Relaxed crystal structures

MnGaAl (P4/mmm), relaxed in r2SCAN:
{"group": "P4/mmm", "cell": {"a": 2.723, "c": 12.254}, "sites": [["Mn", "2g", 0, 0, 0.2525], ["Al", "2h", 0.5, 0.5, 0.1092], ["Ga", "2h", 0.5, 0.5, 0.3968]]}

MnGaAl (I4/mmm), relaxed in r2SCAN:
{"group": "I4/mmm", "cell": {"a": 3.82, "c": 12.343}, "sites": [["Mn", "4d", 0, 0.5, 0.25], ["Al", "4e", 0, 0, 0.1068], ["Ga", "4e", 0, 0, 0.3944]]}

MnZnGe (P4/nmm), relaxed in r2SCAN:
{"group": "P4/nmm", "origin": 1, "cell": {"a": 3.93, "c": 6.051}, "sites": [["Mn", "2a", 0, 0, 0], ["Zn", "2c", 0, 0.5, 0.3127], ["Ge", "2c", 0, 0.5, 0.7225]]}

MnGaAl (I4mm), relaxed in r2SCAN:
{"group": "I4mm", "cell": {"a": 2.787, "c": 11.23}, "sites": [["Mn", "2a", 0, 0, 0], ["Al", "2a", 0, 0, 0.6545], ["Ga", "2a", 0, 0, 0.3384]]}

MnZnAl (I4mm), relaxed in r2SCAN:
{"group": "I4mm", "cell": {"a": 2.776, "c": 11.052}, "sites": [["Mn", "2a", 0, 0, 0], ["Al", "2a", 0, 0, 0.6601], ["Zn", "2a", 0, 0, 0.3354]]}

MnCuAl (I4mm), relaxed in r2SCAN:
{"group": "I4mm", "cell": {"a": 2.894, "c": 9.699}, "sites": [["Mn", "2a", 0, 0, 0], ["Al", "2a", 0, 0, 0.6804], ["Cu", "2a", 0, 0, 0.3348]]}

MnZnGa (I4mm), relaxed in r2SCAN:
{"group": "I4mm", "cell": {"a": 2.763, "c": 11.433}, "sites": [["Mn", "2a", 0, 0, 0], ["Ga", "2a", 0, 0, 0.6628], ["Zn", "2a", 0, 0, 0.3388]]}

MnAuZn (I4mm), relaxed in r2SCAN:
{"group": "I4mm", "cell": {"a": 3.345, "c": 8.42}, "sites": [["Mn", "2a", 0, 0, 0], ["Zn", "2a", 0, 0, 0.6667], ["Au", "2a", 0, 0, 0.3311]]}

MnAuAl (I4mm), relaxed in r2SCAN:
{"group": "I4mm", "cell": {"a": 2.964, "c": 10.598}, "sites": [["Mn", "2a", 0, 0, 0], ["Al", "2a", 0, 0, 0.6582], ["Au", "2a", 0, 0, 0.3227]]}

MnPdAu (I4mm), relaxed in r2SCAN:
{"group": "I4mm", "cell": {"a": 3.33, "c": 8.59}, "sites": [["Mn", "2a", 0, 0, 0], ["Pd", "2a", 0, 0, 0.6564], ["Au", "2a", 0, 0, 0.334]]}

MnPdAu (Cmmm), relaxed in r2SCAN:
{"group": "Cmmm", "cell": {"a": 12.128, "b": 4.031, "c": 3.856}, "sites": [["Mn", "4g", 0.3305, 0, 0], ["Pd", "4h", 0.1716, 0, 0.5], ["Au", "2a", 0, 0, 0], ["Au", "2c", 0.5, 0, 0.5]]}

MnPdAu (Imm2), relaxed in r2SCAN:
{"group": "Imm2", "cell": {"a": 2.921, "b": 3.697, "c": 8.755}, "sites": [["Mn", "2a", 0, 0, 0], ["Pd", "2a", 0, 0, 0.6524], ["Au", "2a", 0, 0, 0.3317]]}
